Relaxed structures from a DFT study of a free-standing 1.06 nm diameter [100] nanowire of Nb (Im-3m); 16 atoms per repeat

They can include metastable forms, forms that only their symmetry keeps from distorting, and reference structures, such as a clean host or a free molecule. Many lattices were held, and may come from another functional.

A wire (16 Nb atoms), relaxed in PBEsol:
16
Lattice="3.3199 0 0 0 21 0 0 -10.5 18.1865" pbc="T F F"
Nb 1.66 4.067 5.704
Nb 0 6.433 5.704
Nb 0 1.989 5.832
Nb 1.66 8.511 5.832
Nb 1.66 1.862 7.91
Nb 0 8.638 7.91
Nb 0 4.115 7.959
Nb 1.66 6.385 7.959
Nb 1.66 4.115 10.228
Nb 0 6.385 10.228
Nb 0 1.862 10.277
Nb 1.66 8.638 10.277
Nb 1.66 1.989 12.354
Nb 0 8.511 12.354
Nb 0 4.067 12.482
Nb 1.66 6.433 12.482

A wire (16 Nb atoms, spin-polarized), relaxed in r2SCAN:
16
Lattice="3.3199 0 0 0 21 0 0 -10.5 18.1865" pbc="T F F"
Nb 1.66 4.049 5.66
Nb 0 6.451 5.66
Nb 0 1.953 5.796
Nb 1.66 8.547 5.796
Nb 1.66 1.818 7.892
Nb 0 4.103 7.946
Nb 1.66 6.397 7.946
Nb 0 8.682 7.892
Nb 1.66 4.103 10.24
Nb 0 6.397 10.24
Nb 0 1.818 10.295
Nb 1.66 8.682 10.295
Nb 1.66 1.953 12.39
Nb 0 8.547 12.39
Nb 0 4.049 12.527
Nb 1.66 6.451 12.526
